Relaxed structures from a DFT study of these cases:
- Sb in place of one Rh atom in the top plane of the Rh(111) surface
- Sb in place of one Rh atom 2.2 Å below the Rh(111) surface
- Sb in place of one Rh atom 4.3 Å below the Rh(111) surface

They can include metastable forms, forms that only their symmetry keeps from distorting, and reference structures, such as a clean host or a free molecule. Many lattices were held, and may come from another functional. Learned potentials proposed many of the starting structures, and made any amorphous part.

A slab (53 Rh and 1 Sb atoms), relaxed in rev-vdW-DF2 with the first 18 atoms held:
54
Lattice="8.0755 0 0 -4.0377 6.9936 0 0 0 24.5" pbc="T T F"
Rh 1.346 0.777 5.5
Rh 4.038 0.777 5.5
Rh 6.73 0.777 5.5
Rh 0 3.108 5.5
Rh 2.692 3.108 5.5
Rh 5.384 3.108 5.5
Rh -1.346 5.439 5.5
Rh 1.346 5.439 5.5
Rh 4.038 5.439 5.5
Rh 0 0 7.698
Rh 2.692 0 7.698
Rh 5.384 0 7.698
Rh -1.346 2.331 7.698
Rh 1.346 2.331 7.698
Rh 4.038 2.331 7.698
Rh -2.692 4.662 7.698
Rh 0 4.662 7.698
Rh 2.692 4.662 7.698
Rh 0.004 1.555 9.872
Rh 2.688 1.555 9.872
Rh 5.384 1.554 9.883
Rh -1.343 3.888 9.872
Rh 1.346 3.885 9.871
Rh 4.035 3.888 9.872
Rh -2.692 6.217 9.881
Rh -0.001 6.213 9.872
Rh 2.693 6.213 9.872
Rh 1.346 0.779 12.089
Rh 4.04 0.779 12.07
Rh 6.727 0.779 12.07
Rh -0.004 3.106 12.086
Rh 2.696 3.106 12.086
Rh 5.384 3.105 12.07
Rh -1.344 5.438 12.089
Rh 1.346 5.444 12.086
Rh 4.036 5.438 12.089
Rh 5.384 0.009 14.262
Rh 1.346 2.331 14.271
Rh 4.045 2.327 14.262
Rh 6.722 2.327 14.262
Rh -2.692 4.672 14.272
Rh 0 4.662 14.271
Rh 2.692 4.662 14.271
Rh -4.029 6.989 14.272
Rh -1.354 6.989 14.272
Rh -0.01 1.59 16.434
Rh 2.702 1.59 16.434
Rh 5.384 1.554 16.414
Rh -1.32 3.859 16.434
Rh 1.346 3.885 16.445
Rh 4.011 3.858 16.434
Rh 0.036 6.207 16.434
Rh 2.655 6.207 16.434
Sb -2.692 6.217 16.759

A slab (53 Rh and 1 Sb atoms), relaxed in rev-vdW-DF2 with the first 18 atoms held:
54
Lattice="8.0755 0 0 -4.0377 6.9936 0 0 0 24.5" pbc="T T F"
Rh 1.346 0.777 5.5
Rh 4.038 0.777 5.5
Rh 6.73 0.777 5.5
Rh 0 3.108 5.5
Rh 2.692 3.108 5.5
Rh 5.384 3.108 5.5
Rh -1.346 5.439 5.5
Rh 1.346 5.439 5.5
Rh 4.038 5.439 5.5
Rh 0 0 7.698
Rh 2.692 0 7.698
Rh 5.384 0 7.698
Rh -1.346 2.331 7.698
Rh 1.346 2.331 7.698
Rh 4.038 2.331 7.698
Rh -2.692 4.662 7.698
Rh 0 4.662 7.698
Rh 2.692 4.662 7.698
Rh 0 1.555 9.879
Rh 2.691 1.554 9.874
Rh 5.384 1.554 9.874
Rh -1.341 3.888 9.868
Rh 1.341 3.888 9.868
Rh 4.038 3.886 9.874
Rh -2.691 6.216 9.879
Rh 0 6.211 9.868
Rh 2.691 6.216 9.879
Rh 1.347 0.778 12.094
Rh 4.038 0.758 12.062
Rh 6.728 0.778 12.093
Rh 0 3.11 12.092
Rh 2.676 3.118 12.062
Rh 5.4 3.118 12.062
Rh -1.344 5.439 12.092
Rh 1.344 5.439 12.092
Rh 4.038 5.438 12.093
Rh 0 0 14.281
Rh -1.332 2.33 14.289
Rh 1.332 2.33 14.289
Sb 4.037 2.331 14.346
Rh -2.686 4.675 14.289
Rh 0 4.662 14.283
Rh 2.686 4.675 14.289
Rh -1.354 6.982 14.289
Rh 1.354 6.982 14.289
Rh 0 1.551 16.444
Rh -1.348 3.884 16.444
Rh 1.348 3.884 16.444
Rh -2.694 6.218 16.443
Rh 0 6.219 16.445
Rh 2.694 6.218 16.443
Rh 2.667 1.54 16.521
Rh 5.408 1.54 16.521
Rh 4.038 3.913 16.521

A slab (53 Rh and 1 Sb atoms), relaxed in rev-vdW-DF2 with the first 18 atoms held:
54
Lattice="8.0755 0 0 -4.0377 6.9936 0 0 0 24.5" pbc="T T F"
Rh 1.346 0.777 5.5
Rh 4.038 0.777 5.5
Rh 6.73 0.777 5.5
Rh 0 3.108 5.5
Rh 2.692 3.108 5.5
Rh 5.384 3.108 5.5
Rh -1.346 5.439 5.5
Rh 1.346 5.439 5.5
Rh 4.038 5.439 5.5
Rh 0 0 7.698
Rh 2.692 0 7.698
Rh 5.384 0 7.698
Rh -1.346 2.331 7.698
Rh 1.346 2.331 7.698
Rh 4.038 2.331 7.698
Rh -2.692 4.662 7.698
Rh 0 4.662 7.698
Rh 2.692 4.662 7.698
Rh -0.003 1.552 9.888
Rh 2.692 1.557 9.889
Rh 5.387 1.552 9.888
Rh -1.346 3.864 9.851
Rh 1.348 3.884 9.889
Rh 4.035 3.884 9.889
Rh -2.71 6.227 9.852
Rh 0.018 6.227 9.852
Rh 2.692 6.22 9.888
Rh 1.336 0.797 12.113
Rh 4.047 0.797 12.112
Rh 6.729 0.777 12.114
Rh 0.012 3.09 12.113
Rh 2.692 3.108 12.111
Rh 5.371 3.09 12.112
Sb -1.346 5.439 12.109
Rh 1.368 5.438 12.112
Rh 4.015 5.438 12.113
Rh 5.384 0 14.302
Rh 8.074 0 14.302
Rh 1.352 2.335 14.31
Rh 4.031 2.335 14.31
Rh 6.729 2.33 14.302
Rh 2.691 4.655 14.31
Rh 2.691 0.012 14.371
Rh 0.01 4.656 14.371
Rh 5.372 4.656 14.371
Rh 0.001 1.555 16.459
Rh 2.691 1.581 16.505
Rh 5.382 1.555 16.459
Rh -1.346 3.876 16.494
Rh 1.369 3.872 16.505
Rh 4.014 3.872 16.505
Rh -2.701 6.221 16.494
Rh 0.008 6.221 16.494
Rh 2.691 6.215 16.459
